Relaxed point defects in Sc5Se12Cu9 (Cm)

Each is one defect in a periodic cell, named by the atoms that it adds and removes. Nearby atoms may have rearranged, and its site needn't be the most stable one. Unless it was free, the lattice is the bulk crystal's, which may come from another functional.

Cu in place of one Se atom (Cu28Sc15Se35, charge +1), loosely relaxed in r2SCAN+rVV10:
78
Lattice="0 -11.6932 0 -10.139 -5.8466 -0.0084 0.0117 0 -12.7017" pbc="T T T"
Sc -0.065 -7.747 -12.671
Sc -0.019 -3.892 -12.681
Cu -4.248 -4.276 -11.618
Se -7.795 -13.591 -11.178
Se -7.839 -9.803 -11.182
Se -1.085 -9.792 -11.204
Se -4.483 -7.679 -11.188
Se -1.091 -1.884 -11.165
Se -4.51 -11.72 -11.069
Se -7.879 -5.828 -11.101
Se -1.148 -5.816 -11.085
Cu -5.344 -13.984 -10.618
Cu -8.941 -15.51 -10.301
Cu -9.085 -11.721 -10.272
Cu -5.528 -9.686 -10.324
Cu -2.181 -7.866 -10.304
Cu -8.926 -7.85 -10.317
Cu -5.689 -5.735 -10.31
Cu -2.228 -3.794 -10.314
Cu -2.321 -11.666 -10.219
Cu -4.425 -3.969 -9.126
Cu -7.883 -13.647 -8.753
Cu -7.892 -9.737 -8.761
Cu -1.121 -9.731 -8.781
Cu -4.506 -7.798 -8.784
Cu -1.122 -1.941 -8.739
Se -5.588 -13.694 -7.94
Se -9.013 -15.64 -7.812
Se -9.075 -11.698 -7.822
Se -2.29 -11.686 -7.776
Se -5.617 -9.784 -7.833
Se -9.006 -7.765 -7.814
Se -2.245 -7.761 -7.814
Se -5.645 -5.819 -7.84
Se -2.275 -3.937 -7.838
Sc -3.405 -13.654 -6.262
Sc -6.778 -11.725 -6.332
Sc -3.386 -9.729 -6.251
Sc -6.748 -7.79 -6.27
Sc -6.742 -3.893 -6.268
Sc 0.004 -3.891 -6.251
Sc -0.031 -11.712 -6.225
Sc 0 -7.801 -6.247
Sc -3.411 -5.846 -6.239
Se -7.864 -13.661 -4.805
Se -4.578 -11.691 -4.782
Se -7.857 -9.749 -4.815
Se -1.134 -9.731 -4.782
Se -4.513 -7.805 -4.769
Se -7.902 -5.85 -4.758
Se -1.16 -5.83 -4.755
Se -1.146 -1.995 -4.751
Se -4.507 -3.881 -4.75
Cu -9.008 -11.694 -3.861
Cu -2.293 -11.713 -3.9
Cu -5.627 -5.838 -3.783
Cu -7.89 -13.717 -2.389
Cu -7.891 -9.641 -2.387
Cu -1.169 -9.597 -2.385
Cu -4.442 -11.672 -2.338
Cu -4.524 -7.856 -2.345
Cu -7.804 -5.816 -2.299
Cu -1.036 -5.798 -2.299
Cu -4.57 -3.777 -2.315
Cu -1.202 -2.059 -2.307
Se -9.068 -15.587 -1.568
Se -5.672 -13.594 -1.456
Se -2.186 -11.645 -1.467
Se -5.652 -9.746 -1.514
Se -9.056 -7.776 -1.543
Se -2.276 -7.741 -1.498
Se -8.942 -11.684 -1.425
Se -2.345 -3.94 -1.397
Se -5.568 -5.821 -1.338
Sc -6.957 -15.573 -0.063
Sc -3.393 -13.489 -0.071
Sc -3.447 -9.701 -0.009
Sc -6.876 -7.811 -0.02

Cu in place of one Se atom (Cu28Sc15Se35, charge -1), loosely relaxed in r2SCAN+rVV10:
78
Lattice="0 -11.6932 0 -10.139 -5.8466 -0.0084 0.0117 0 -12.7017" pbc="T T T"
Sc -6.817 -15.594 -12.695
Se -7.836 -9.815 -11.22
Se -1.096 -9.813 -11.238
Se -4.456 -7.754 -11.232
Se -1.075 -1.906 -11.227
Se -7.871 -13.605 -11.13
Se -4.517 -11.714 -11.106
Se -7.884 -5.858 -11.138
Se -1.149 -5.851 -11.148
Se -4.496 -3.894 -11.047
Cu -8.94 -15.55 -10.312
Cu -9.111 -11.7 -10.294
Cu -2.318 -11.718 -10.302
Cu -5.537 -9.689 -10.327
Cu -8.919 -7.872 -10.32
Cu -2.164 -7.878 -10.304
Cu -5.693 -5.869 -10.307
Cu -2.167 -3.845 -10.314
Cu -5.618 -13.666 -10.229
Cu -7.897 -9.76 -8.795
Cu -1.135 -9.797 -8.813
Cu -4.535 -7.829 -8.807
Cu -1.113 -1.962 -8.807
Cu -7.706 -13.533 -8.621
Cu -4.459 -3.697 -8.541
Se -9.022 -15.609 -7.867
Se -9.177 -11.659 -7.853
Se -5.643 -5.844 -7.862
Cu -5.499 -13.43 -7.828
Se -2.316 -11.737 -7.839
Se -5.633 -9.842 -7.847
Se -8.988 -7.754 -7.845
Se -2.266 -7.813 -7.837
Se -2.122 -4.023 -7.849
Sc -6.645 -15.399 -6.449
Sc -10.129 -13.64 -6.287
Sc -6.905 -11.711 -6.31
Sc 0 -11.691 -6.271
Sc -3.39 -9.784 -6.277
Sc -6.74 -7.764 -6.286
Sc -3.415 -5.839 -6.296
Sc -3.283 -2.059 -6.268
Sc -10.128 -9.741 -6.242
Se -4.581 -11.785 -4.868
Se -7.86 -5.757 -4.861
Se -7.895 -13.676 -4.793
Se -1.141 -9.753 -4.801
Se -7.866 -9.71 -4.803
Se -4.487 -7.833 -4.809
Se -1.176 -5.86 -4.76
Se -4.493 -3.908 -4.789
Se -1.066 -1.966 -4.751
Cu -9.008 -11.696 -3.873
Cu -2.316 -11.736 -3.9
Cu -5.607 -5.889 -3.849
Cu -7.897 -13.742 -2.376
Cu -4.439 -11.729 -2.389
Cu -1.133 -9.66 -2.381
Cu -7.893 -9.645 -2.384
Cu -4.52 -7.886 -2.376
Cu -7.78 -5.812 -2.4
Cu -4.52 -3.806 -2.38
Cu -1.024 -5.855 -2.322
Cu -1.148 -2.054 -2.315
Se -5.643 -9.79 -1.563
Se -9.02 -7.762 -1.552
Se -9.025 -15.619 -1.522
Se -5.661 -13.642 -1.501
Se -2.216 -11.71 -1.457
Se -2.271 -7.796 -1.524
Se -2.282 -3.947 -1.514
Se -8.929 -11.701 -1.438
Se -5.565 -5.847 -1.417
Sc -3.464 -13.672 -0.009
Sc -3.45 -9.762 -0.032
Sc -6.837 -7.8 -0.039
Sc -0.071 -7.791 -0.017
Sc -0.055 -3.908 -0.026

Cu in place of one Sc atom (Cu28Sc14Se36, charge -2), relaxed in r2SCAN+rVV10:
78
Lattice="0 -11.6932 0 -10.139 -5.8466 -0.0084 0.0117 0 -12.7017" pbc="T T T"
Se -4.475 -7.758 -11.254
Se -7.844 -13.605 -11.218
Se -7.844 -9.814 -11.235
Se -1.089 -9.788 -11.208
Se -7.868 -5.868 -11.178
Se -4.463 -3.952 -11.237
Se -1.075 -1.894 -11.236
Se -4.504 -11.686 -11.145
Se -1.12 -5.852 -11.138
Cu -8.9 -15.567 -10.321
Cu -5.547 -13.7 -10.317
Cu -2.317 -11.697 -10.302
Cu -5.554 -9.686 -10.315
Cu -8.906 -7.879 -10.318
Cu -2.172 -7.859 -10.281
Cu -5.692 -5.878 -10.282
Cu -2.155 -3.845 -10.322
Cu -9.093 -11.743 -10.222
Cu -7.904 -13.675 -8.771
Cu -7.962 -9.873 -8.793
Cu -1.103 -9.728 -8.755
Cu -4.412 -7.809 -8.814
Cu -4.499 -3.903 -8.83
Cu -1.119 -1.949 -8.828
Se -8.971 -15.71 -7.895
Se -2.319 -11.708 -7.859
Se -5.65 -9.783 -7.857
Se -9.007 -7.802 -7.859
Se -5.623 -13.614 -7.849
Se -9.094 -11.755 -7.784
Se -2.228 -7.766 -7.821
Se -5.674 -5.85 -7.849
Se -2.247 -3.934 -7.849
Sc -6.838 -15.562 -6.321
Sc -6.849 -11.723 -6.311
Sc -0.02 -11.662 -6.348
Sc -10.124 -9.809 -6.306
Sc -3.37 -9.701 -6.336
Sc -6.754 -7.787 -6.305
Sc -3.386 -5.899 -6.324
Sc -3.376 -1.95 -6.256
Se -1.139 -9.766 -4.898
Se -4.523 -3.896 -4.855
Se -7.804 -13.662 -4.785
Se -4.545 -11.676 -4.828
Se -7.871 -9.717 -4.822
Se -4.515 -7.818 -4.806
Cu -0.025 -7.697 -4.771
Se -7.933 -5.844 -4.809
Se -1.104 -1.953 -4.841
Se -1.266 -5.702 -4.735
Cu -2.244 -11.684 -3.859
Cu -5.639 -5.847 -3.876
Cu -8.977 -11.599 -3.83
Cu -1.128 -9.645 -2.485
Cu -7.888 -13.739 -2.389
Cu -4.394 -11.712 -2.381
Cu -7.89 -9.65 -2.39
Cu -4.515 -7.886 -2.377
Cu -7.794 -5.834 -2.359
Cu -4.51 -3.8 -2.44
Cu -1.15 -2.037 -2.422
Cu -1.025 -5.831 -2.328
Se -9.038 -15.616 -1.551
Se -5.637 -9.792 -1.567
Se -9.039 -7.779 -1.561
Se -2.259 -7.794 -1.551
Se -5.638 -13.632 -1.536
Se -5.561 -5.845 -1.454
Se -2.278 -3.905 -1.527
Se -8.936 -11.7 -1.42
Se -2.177 -11.699 -1.432
Sc -6.835 -7.817 -0.056
Sc -6.83 -15.588 -0.047
Sc -3.454 -13.631 -0.037
Sc -3.431 -9.752 -0.039
Sc -0.082 -7.801 -0.019
Sc -0.064 -3.906 -0.031

Sc in place of one Se atom (Cu27Sc16Se35, charge +1), loosely relaxed in r2SCAN+rVV10:
78
Lattice="0 -11.6932 0 -10.139 -5.8466 -0.0084 0.0117 0 -12.7017" pbc="T T T"
Sc -6.891 -7.75 -12.69
Sc -0.005 -3.807 -12.693
Sc -3.485 -9.807 -12.636
Sc 0.012 -7.763 -12.631
Sc -3.459 -5.482 -12.388
Se -7.798 -13.549 -11.164
Se -1.105 -9.757 -11.172
Se -7.886 -9.728 -11.173
Se -1.163 -1.88 -11.17
Se -4.538 -11.76 -11.072
Se -4.523 -7.75 -11.123
Se -7.847 -5.761 -11.104
Cu -4.696 -3.592 -11.101
Se -1.119 -5.76 -11.026
Cu -8.946 -15.463 -10.292
Cu -5.603 -9.814 -10.274
Cu -8.987 -7.751 -10.317
Cu -2.192 -7.812 -10.293
Cu -5.652 -5.719 -10.325
Cu -2.352 -3.748 -10.312
Cu -8.995 -11.692 -10.221
Cu -2.356 -11.638 -10.211
Cu -4.165 -4.47 -8.936
Cu -7.921 -9.669 -8.755
Cu -1.137 -1.909 -8.753
Cu -7.848 -13.634 -8.746
Cu -1.151 -9.691 -8.749
Cu -4.549 -7.735 -8.685
Se -5.604 -13.657 -7.869
Se -9.035 -15.606 -7.806
Se -9.074 -11.66 -7.8
Se -2.314 -11.645 -7.766
Se -5.639 -9.756 -7.829
Se -9.025 -7.716 -7.799
Se -2.272 -7.702 -7.808
Se -5.731 -5.812 -7.741
Se -2.232 -3.854 -7.71
Sc -6.778 -11.744 -6.324
Sc -3.398 -9.691 -6.252
Sc -6.765 -15.507 -6.24
Sc -3.458 -13.59 -6.232
Sc -0.061 -11.648 -6.21
Sc -6.774 -7.78 -6.231
Sc -0.018 -7.766 -6.245
Sc -3.437 -5.796 -6.209
Sc 0.005 -3.859 -6.201
Se -7.922 -13.619 -4.781
Se -4.597 -11.611 -4.766
Se -7.86 -9.731 -4.79
Se -4.514 -7.783 -4.767
Se -1.167 -1.92 -4.751
Se -1.164 -9.665 -4.744
Se -7.936 -5.81 -4.743
Se -1.176 -5.81 -4.732
Se -4.522 -3.846 -4.739
Cu -2.324 -11.641 -3.874
Cu -5.655 -5.831 -3.859
Cu -9.03 -11.646 -3.833
Cu -7.989 -13.652 -2.38
Cu -7.92 -9.607 -2.388
Cu -4.583 -7.85 -2.375
Cu -4.456 -11.568 -2.339
Cu -1.215 -9.522 -2.321
Cu -7.911 -5.756 -2.325
Cu -1.033 -5.806 -2.299
Cu -4.58 -3.738 -2.337
Cu -1.158 -1.917 -2.344
Se -5.722 -13.505 -1.631
Se -9.103 -15.54 -1.528
Se -5.695 -9.699 -1.467
Se -9.059 -7.73 -1.528
Se -2.3 -3.866 -1.53
Se -8.965 -11.625 -1.383
Se -2.214 -11.612 -1.44
Se -2.367 -7.633 -1.388
Se -5.629 -5.788 -1.417
Sc -6.823 -15.412 -0.085
Sc -3.589 -13.53 -0.076

Sc in place of one Se atom (Cu27Sc16Se35, charge +3), loosely relaxed in r2SCAN+rVV10:
78
Lattice="0 -11.6932 0 -10.139 -5.8466 -0.0084 0.0117 0 -12.7017" pbc="T T T"
Sc -6.869 -7.8 -12.702
Sc -10.099 -13.62 -12.604
Sc -3.477 -9.798 -12.605
Se -1.084 -9.803 -11.188
Se -7.878 -9.748 -11.168
Se -7.794 -13.553 -11.132
Se -4.534 -7.653 -11.107
Se -1.236 -2.08 -11.088
Se -4.536 -11.769 -11.025
Se -7.62 -5.764 -11.007
Se -1.21 -5.767 -11.025
Cu -5.27 -5.038 -10.621
Cu -5.182 -14.157 -10.512
Cu -3.008 -3.823 -10.53
Cu -8.918 -15.536 -10.322
Cu -9.076 -11.68 -10.252
Cu -5.577 -9.755 -10.291
Cu -2.204 -7.882 -10.304
Cu -8.93 -7.742 -10.319
Cu -2.307 -11.716 -10.246
Cu -1.132 -9.739 -8.764
Cu -7.954 -13.639 -8.71
Cu -7.925 -9.693 -8.747
Cu -4.506 -7.784 -8.671
Cu -1.148 -1.921 -8.687
Cu -4.525 -3.878 -8.58
Se -5.652 -13.59 -7.889
Se -9.022 -15.631 -7.818
Se -9.093 -11.66 -7.808
Se -2.328 -11.666 -7.786
Se -5.646 -9.762 -7.831
Se -2.246 -7.755 -7.804
Se -9.021 -7.726 -7.822
Se -5.684 -5.832 -7.841
Se -2.255 -3.926 -7.842
Sc -6.756 -15.57 -6.274
Sc -3.422 -13.628 -6.262
Sc -6.809 -11.682 -6.26
Sc -6.767 -7.76 -6.253
Sc -3.425 -5.82 -6.252
Sc -0.06 -11.679 -6.241
Sc -3.406 -9.72 -6.242
Sc -0.003 -7.786 -6.241
Sc -0.027 -3.857 -6.242
Se -7.882 -13.651 -4.782
Se -4.585 -11.67 -4.755
Se -7.897 -9.708 -4.787
Se -1.151 -9.705 -4.762
Se -4.511 -7.791 -4.767
Se -7.924 -5.811 -4.761
Se -1.17 -5.82 -4.754
Se -4.52 -3.86 -4.768
Se -1.17 -1.951 -4.759
Cu -9.01 -11.683 -3.859
Cu -2.314 -11.673 -3.86
Cu -5.645 -5.838 -3.868
Cu -7.887 -13.68 -2.373
Cu -1.138 -9.699 -2.379
Cu -7.902 -9.621 -2.368
Cu -4.547 -7.851 -2.357
Cu -7.896 -5.788 -2.363
Cu -4.574 -3.749 -2.368
Cu -1.138 -1.947 -2.364
Cu -4.446 -11.665 -2.313
Cu -1.029 -5.816 -2.32
Se -9.058 -15.552 -1.529
Se -5.655 -9.733 -1.471
Se -2.271 -7.771 -1.501
Se -9.052 -7.734 -1.505
Se -2.297 -3.894 -1.528
Se -5.665 -13.593 -1.432
Se -8.953 -11.667 -1.4
Se -2.205 -11.653 -1.403
Se -5.61 -5.797 -1.412
Sc -6.938 -15.513 -0.028
Sc -3.429 -13.515 -0.019
Sc -10.111 -9.685 -0.016
Sc -3.247 -5.863 -0.01

Sc in place of one Se atom (Cu27Sc16Se35, charge +2, atomic moments summing to 0.6 μB), loosely relaxed in r2SCAN+rVV10:
78
Lattice="0 -11.6932 0 -10.139 -5.8466 -0.0084 0.0117 0 -12.7017" pbc="T T T"
Sc -6.886 -7.781 -12.706
Sc -10.125 -13.605 -12.622
Sc -3.488 -9.788 -12.617
Sc -3.374 -5.611 -12.535
Se -7.807 -13.56 -11.169
Se -1.098 -9.761 -11.184
Se -7.877 -9.738 -11.171
Se -4.535 -11.749 -11.07
Se -4.535 -7.694 -11.12
Se -7.775 -5.777 -11.053
Cu -4.686 -3.561 -11.111
Se -1.172 -1.931 -11.141
Se -1.151 -5.757 -11.022
Cu -8.941 -15.49 -10.3
Cu -5.584 -9.784 -10.28
Cu -8.974 -7.758 -10.321
Cu -2.201 -7.836 -10.289
Cu -9.011 -11.692 -10.24
Cu -2.345 -11.646 -10.226
Cu -5.547 -5.603 -10.229
Cu -2.452 -3.799 -10.242
Cu -1.134 -9.71 -8.755
Cu -7.879 -13.622 -8.748
Cu -7.927 -9.68 -8.749
Cu -4.531 -7.759 -8.686
Cu -4.48 -3.894 -8.733
Cu -1.153 -1.909 -8.729
Se -5.619 -13.618 -7.894
Se -9.02 -15.603 -7.81
Se -9.079 -11.663 -7.803
Se -2.324 -11.653 -7.78
Se -5.645 -9.753 -7.831
Se -9.032 -7.719 -7.809
Se -2.264 -7.728 -7.805
Se -5.685 -5.806 -7.767
Se -2.246 -3.902 -7.767
Sc -6.758 -15.526 -6.259
Sc -3.447 -13.613 -6.259
Sc -6.788 -11.717 -6.297
Sc -0.063 -11.656 -6.23
Sc -3.41 -9.709 -6.249
Sc -6.787 -7.767 -6.241
Sc -0.008 -7.773 -6.244
Sc -3.42 -5.813 -6.213
Sc -0.005 -3.852 -6.214
Se -7.899 -13.63 -4.785
Se -4.596 -11.646 -4.767
Se -7.87 -9.725 -4.792
Se -1.168 -9.681 -4.765
Se -4.522 -7.79 -4.771
Se -7.939 -5.802 -4.752
Se -1.172 -1.931 -4.766
Se -1.164 -5.813 -4.74
Se -4.527 -3.854 -4.747
Cu -2.324 -11.652 -3.887
Cu -5.664 -5.837 -3.866
Cu -9.017 -11.662 -3.841
Cu -7.905 -13.658 -2.379
Cu -7.91 -9.617 -2.381
Cu -1.219 -9.56 -2.365
Cu -4.589 -7.854 -2.37
Cu -1.154 -1.896 -2.368
Cu -4.465 -11.628 -2.334
Cu -7.925 -5.765 -2.342
Cu -1.035 -5.801 -2.298
Cu -4.579 -3.75 -2.331
Se -9.105 -15.524 -1.556
Se -5.687 -13.552 -1.5
Se -5.681 -9.722 -1.472
Se -9.06 -7.736 -1.526
Se -2.288 -3.855 -1.539
Se -8.959 -11.645 -1.391
Se -2.217 -11.603 -1.443
Se -2.353 -7.659 -1.427
Se -5.641 -5.796 -1.419
Sc -6.924 -15.485 -0.063
Sc -3.477 -13.483 -0.048
Sc -10.133 -9.659 -0.009

Sc in place of one Cu atom (Cu26Sc16Se36, charge +2), loosely relaxed in r2SCAN+rVV10:
78
Lattice="0 -11.6932 0 -10.139 -5.8466 -0.0084 0.0117 0 -12.7017" pbc="T T T"
Sc -6.832 -7.859 -12.681
Sc -6.925 -15.582 -12.599
Sc -10.025 -9.786 -12.621
Sc -3.359 -13.481 -12.524
Se -4.453 -3.921 -11.257
Se -7.858 -13.555 -11.186
Se -7.768 -9.832 -11.164
Se -1.079 -9.79 -11.236
Se -4.444 -7.685 -11.242
Se -1.023 -1.893 -11.167
Se -4.495 -11.644 -11.068
Se -7.894 -5.855 -11.123
Se -1.109 -5.833 -11.113
Cu -8.925 -15.531 -10.318
Cu -5.549 -13.696 -10.324
Cu -2.286 -11.718 -10.274
Cu -5.495 -9.615 -10.303
Cu -8.874 -7.886 -10.3
Cu -2.156 -7.854 -10.318
Cu -5.696 -5.809 -10.31
Cu -2.167 -3.837 -10.314
Cu -9.093 -11.656 -10.219
Cu -7.893 -13.647 -8.765
Cu -1.141 -9.769 -8.835
Cu -4.499 -7.778 -8.816
Cu -4.494 -3.9 -8.838
Cu -1.137 -1.964 -8.751
Cu -7.88 -9.742 -8.741
Se -9.052 -15.637 -7.853
Se -5.687 -5.856 -7.858
Se -5.638 -13.631 -7.844
Se -9.071 -11.699 -7.798
Se -2.321 -11.699 -7.831
Se -5.617 -9.795 -7.838
Se -9.019 -7.773 -7.836
Se -2.244 -7.811 -7.842
Se -2.252 -3.955 -7.838
Sc -6.857 -15.595 -6.355
Sc -3.391 -5.929 -6.355
Sc -3.375 -13.629 -6.311
Sc -6.795 -11.701 -6.265
Sc -0.072 -11.72 -6.272
Sc -3.395 -9.769 -6.251
Sc -6.771 -7.815 -6.291
Sc -0.01 -7.796 -6.225
Sc -0.006 -3.898 -6.246
Se -4.573 -3.966 -4.926
Se -7.882 -13.677 -4.797
Se -4.553 -11.727 -4.772
Se -7.885 -9.727 -4.795
Se -1.136 -9.741 -4.794
Se -4.505 -7.843 -4.81
Se -7.98 -5.854 -4.821
Se -1.184 -5.841 -4.77
Se -1.157 -1.991 -4.79
Cu -9.013 -11.696 -3.872
Cu -2.261 -11.695 -3.858
Cu -5.76 -5.987 -3.938
Cu -7.871 -13.731 -2.378
Cu -7.895 -9.64 -2.381
Cu -1.138 -9.628 -2.373
Cu -4.503 -7.914 -2.392
Cu -7.903 -5.839 -2.396
Sc -4.348 -3.92 -2.387
Cu -1.121 -1.934 -2.383
Cu -4.392 -11.66 -2.326
Cu -0.989 -5.852 -2.334
Se -9.03 -15.594 -1.535
Se -5.599 -13.626 -1.478
Se -5.652 -9.769 -1.531
Se -9.021 -7.782 -1.506
Se -2.273 -7.741 -1.546
Se -5.664 -5.891 -1.485
Se -8.899 -11.706 -1.438
Se -2.168 -11.659 -1.418
Se -2.086 -3.85 -1.4
Sc -3.432 -9.694 -0.047
Sc -0.085 -7.772 -0.029
